Relaxed structures: P63/mmc La(0001) on P63/mmc AgAlO2(11-20)

10 cells of La(0001) on 2 of AgAlO2(11-20), with [5-4-10] along [1-100]; the film is strained by +2.8% and −3.0% in the plane and +0.0% along its normal. The learned potential PET-MAD placed the film on the substrate, for up to three pairs of terminations. DFT then relaxed up to 6 Å on each side of the interface, with the rest of the substrate held and the rest of the film rigid, and the same atoms of each slab alone.

The interface (Ag52Al52La40O104), relaxed in r2SCAN+rVV10:
248
Lattice="-9.9391 0 0 -4.9696 -12.2236 0 0 0 43.2" pbc="T T F"
O -11.395 -11.29 7.331
O -6.426 -11.29 7.331
Ag -11.434 -9.171 7.269
Ag -6.464 -9.171 7.269
O -11.397 -7.053 7.335
O -6.428 -7.053 7.335
O -8.479 -5.179 7.332
O -3.509 -5.179 7.332
Ag -8.437 -3.06 7.27
Ag -3.467 -3.06 7.27
O -8.48 -0.943 7.338
O -3.511 -0.943 7.338
Al -9.938 -6.115 7.634
Al -4.968 -6.115 7.634
Al -9.938 -0.003 7.634
Al -4.968 -0.003 7.634
Al -7.454 -6.113 8.69
Al -2.484 -6.113 8.69
Al -7.454 -0.002 8.688
Al -2.485 -0.002 8.688
Ag -9.037 -9.168 8.766
Ag -4.068 -9.168 8.766
Ag -10.837 -3.057 8.765
Ag -5.867 -3.057 8.765
O -14.016 -11.244 8.852
O -9.047 -11.244 8.852
O -9.048 -7.095 8.853
O -4.078 -7.095 8.853
O -10.829 -5.133 8.851
O -5.86 -5.133 8.851
O -5.86 -0.982 8.854
O -0.89 -0.982 8.854
O -11.578 -11.277 10.234
O -6.609 -11.277 10.234
Ag -11.559 -9.168 10.216
Ag -6.589 -9.168 10.216
O -11.579 -7.061 10.236
O -6.609 -7.061 10.236
O -8.299 -5.166 10.234
O -3.33 -5.166 10.234
Ag -8.316 -3.056 10.216
Ag -3.347 -3.056 10.216
O -8.3 -0.948 10.235
O -3.33 -0.948 10.235
Al -9.94 -6.112 10.309
Al -4.97 -6.112 10.309
Al -4.97 -0.001 10.31
Al -0.001 -0.001 10.31
O -14.076 -11.268 11.698
O -9.107 -11.268 11.698
Ag -9.096 -9.167 11.671
Ag -4.127 -9.167 11.671
O -9.107 -7.068 11.698
O -4.137 -7.068 11.698
Al -7.455 -6.111 11.663
Al -2.485 -6.111 11.663
O -10.772 -5.157 11.698
O -5.802 -5.157 11.698
Ag -10.78 -3.055 11.671
Ag -5.81 -3.055 11.671
O -5.803 -0.955 11.699
O -0.834 -0.955 11.699
Al -7.456 0.001 11.662
Al -2.486 0.001 11.662
O -11.596 -11.27 13.118
O -6.626 -11.27 13.118
Ag -11.596 -9.168 13.118
Ag -6.626 -9.168 13.118
O -11.596 -7.065 13.118
O -6.626 -7.065 13.118
Al -9.939 -6.112 13.118
Al -4.97 -6.112 13.118
O -8.283 -5.158 13.118
O -3.313 -5.158 13.118
Ag -8.283 -3.056 13.118
Ag -3.313 -3.056 13.118
O -8.283 -0.954 13.118
O -3.313 -0.954 13.118
Al -4.97 0 13.118
Al 0 0 13.118
O -14.081 -11.27 14.552
O -9.111 -11.27 14.552
Ag -9.111 -9.168 14.552
Ag -4.141 -9.168 14.552
O -9.111 -7.065 14.552
O -4.141 -7.065 14.552
Al -7.454 -6.112 14.552
Al -2.485 -6.112 14.552
O -10.767 -5.158 14.552
O -5.798 -5.158 14.552
Ag -10.767 -3.056 14.552
Ag -5.798 -3.056 14.552
O -5.798 -0.954 14.552
O -0.828 -0.954 14.552
Al -7.454 0 14.552
Al -2.485 0 14.552
O -11.596 -11.27 15.987
O -6.626 -11.27 15.987
Ag -11.596 -9.168 15.987
Ag -6.626 -9.168 15.987
O -11.596 -7.065 15.987
O -6.626 -7.065 15.987
Al -9.939 -6.112 15.987
Al -4.97 -6.112 15.987
O -8.283 -5.158 15.987
O -3.313 -5.158 15.987
Ag -8.283 -3.056 15.987
Ag -3.313 -3.056 15.987
O -8.283 -0.954 15.987
O -3.313 -0.954 15.987
Al -4.97 0 15.987
Al 0 0 15.987
O -14.081 -11.27 17.421
O -9.111 -11.27 17.421
Ag -9.111 -9.168 17.421
Ag -4.141 -9.168 17.421
O -9.111 -7.065 17.421
O -4.141 -7.065 17.421
Al -7.454 -6.112 17.421
Al -2.485 -6.112 17.421
O -10.767 -5.158 17.421
O -5.798 -5.158 17.421
Ag -10.767 -3.056 17.421
Ag -5.798 -3.056 17.421
O -5.798 -0.954 17.421
O -0.828 -0.954 17.421
Al -7.454 0 17.421
Al -2.485 0 17.421
O -11.596 -11.27 18.856
O -6.626 -11.27 18.856
Ag -11.596 -9.168 18.856
Ag -6.626 -9.168 18.856
O -11.596 -7.065 18.856
O -6.626 -7.065 18.856
Al -9.939 -6.112 18.856
Al -4.97 -6.112 18.856
O -8.283 -5.158 18.856
O -3.313 -5.158 18.856
Ag -8.283 -3.056 18.856
Ag -3.313 -3.056 18.856
O -8.283 -0.954 18.856
O -3.313 -0.954 18.856
Al -4.97 0 18.856
Al 0 0 18.856
O -9.077 -7.091 20.225
Al -7.455 -6.126 20.241
O -0.868 -0.983 20.23
O -14.071 -11.295 20.263
O -9.14 -11.281 20.331
Ag -9.043 -9.193 20.348
Ag -4.146 -9.191 20.347
O -4.142 -7.083 20.275
Al -12.413 -6.131 20.294
O -5.794 -5.129 20.319
O -5.796 -0.973 20.324
Al -7.446 -0.039 20.256
Al -2.53 -0.039 20.278
O -10.753 -5.183 20.39
Ag -10.81 -3.08 20.426
Ag -5.75 -3.044 20.42
O -11.505 -7.179 21.611
O -6.557 -7.116 21.592
Al -0.037 -0.053 21.596
O -11.611 -11.354 21.743
O -6.651 -11.277 21.672
Ag -11.488 -9.281 21.711
Al -9.865 -6.296 21.711
Al -4.985 -6.099 21.661
O -8.315 -1.054 21.651
O -8.262 -5.234 21.786
O -3.387 -0.983 21.756
Al -4.975 -0.029 21.797
Ag -6.572 -9.199 21.902
O -3.322 -5.423 21.904
Ag -8.287 -3.14 21.92
O -8.92 -7.394 22.913
O -14.102 -11.249 22.981
Al -7.366 -6.305 23.012
O -0.846 -1.032 22.961
Al -7.607 -0.106 23.021
Al -2.485 -0.009 23.011
Al -12.361 -6.47 23.073
Ag -3.804 -8.917 23.224
Ag -3.753 -3.049 23.279
O -9.075 -11.372 23.354
O -5.647 -5.73 23.364
O -5.984 -0.762 23.46
O -10.767 -5.727 23.573
Al -0.059 0 24.204
Ag -11.183 -8.824 24.434
Al -9.519 -6.727 24.471
Ag -6.321 -3.037 24.492
O -6.686 -11.694 24.62
O -3.296 -6.203 24.599
O -7.942 -5.906 24.63
O -8.425 -0.734 24.558
Al -10.144 -11.944 24.666
Ag -6.005 -9.152 24.748
Ag -9.23 -3.051 24.799
Al -4.901 -5.564 25.008
Ag -1.887 -2.082 24.98
Ag -8.681 -9.269 25.336
O -11.52 -11.292 25.735
La -11.741 -4.845 25.741
O -4.205 -0.21 26.083
O -9.875 -6.184 26.185
La -13.21 -9.566 26.414
O -5.784 -6.424 26.386
O -4.072 -4.574 26.41
La -7.801 -5.021 26.699
La -7.897 -0.998 26.725
La -6.878 -11.717 26.873
La -4.405 -2.397 26.92
La -6.75 -8.292 27.617
Ag -10.653 -2.389 27.619
La -10.18 -11.02 27.813
La -10.372 -7.652 27.795
La -4.24 -5.986 28.237
La -14.374 -11.552 29.901
La -2.467 -1.878 30.226
La -11.545 -9.185 30.307
La -11.727 -5.32 30.316
La -8.894 -3.045 30.313
La -5.957 -0.673 30.318
La -7.845 -10.339 30.525
La -4.876 -8.111 30.477
La -8.251 -6.59 30.462
La -5.576 -4.1 30.575
La -6.518 -12.216 33.342
La -9.996 -10.993 33.342
La -13.475 -9.771 33.342
La -7.015 -8.549 33.342
La -10.493 -7.326 33.342
La -4.033 -6.104 33.342
La -7.512 -4.882 33.342
La -10.99 -3.659 33.342
La -4.53 -2.437 33.342
La -8.009 -1.215 33.342
La -12.206 -11.363 36.111
La -5.745 -10.14 36.111
La -9.224 -8.918 36.111
La -12.703 -7.696 36.111
La -6.242 -6.473 36.111
La -9.721 -5.251 36.111
La -3.261 -4.029 36.111
La -6.739 -2.806 36.111
La -10.218 -1.584 36.111
La -3.758 -0.361 36.111

The strained slab of P63/mmc La(0001) alone (La40), relaxed in r2SCAN+rVV10:
40
Lattice="-9.9391 0 0 -4.9696 -12.2236 0 0 0 22.4" pbc="T T F"
La -10.37 -11.343 6.905
La -13.88 -10.115 6.891
La -7.422 -8.899 6.883
La -10.89 -7.625 6.889
La -4.414 -6.44 6.907
La -7.893 -5.193 6.896
La -11.38 -4.021 6.892
La -4.947 -2.771 6.899
La -8.398 -1.545 6.881
La -1.92 -0.285 6.901
La -14.657 -12.049 9.738
La -11.696 -9.585 9.72
La -5.248 -8.368 9.732
La -8.71 -7.148 9.721
La -5.718 -4.706 9.743
La -9.217 -3.47 9.738
La -2.755 -2.253 9.71
La -6.235 -1.043 9.742
La -8.216 -10.801 9.754
La -12.188 -5.925 9.757
La -10.147 -11.518 12.782
La -13.626 -10.295 12.782
La -7.165 -9.073 12.782
La -10.644 -7.85 12.782
La -4.184 -6.628 12.782
La -7.662 -5.406 12.782
La -11.141 -4.183 12.782
La -4.681 -2.961 12.782
La -8.159 -1.739 12.782
La -1.699 -0.516 12.782
La -12.357 -11.887 15.551
La -5.896 -10.664 15.551
La -9.375 -9.442 15.551
La -12.854 -8.22 15.551
La -6.393 -6.997 15.551
La -9.872 -5.775 15.551
La -3.411 -4.553 15.551
La -6.89 -3.33 15.551
La -10.369 -2.108 15.551
La -3.908 -0.885 15.551
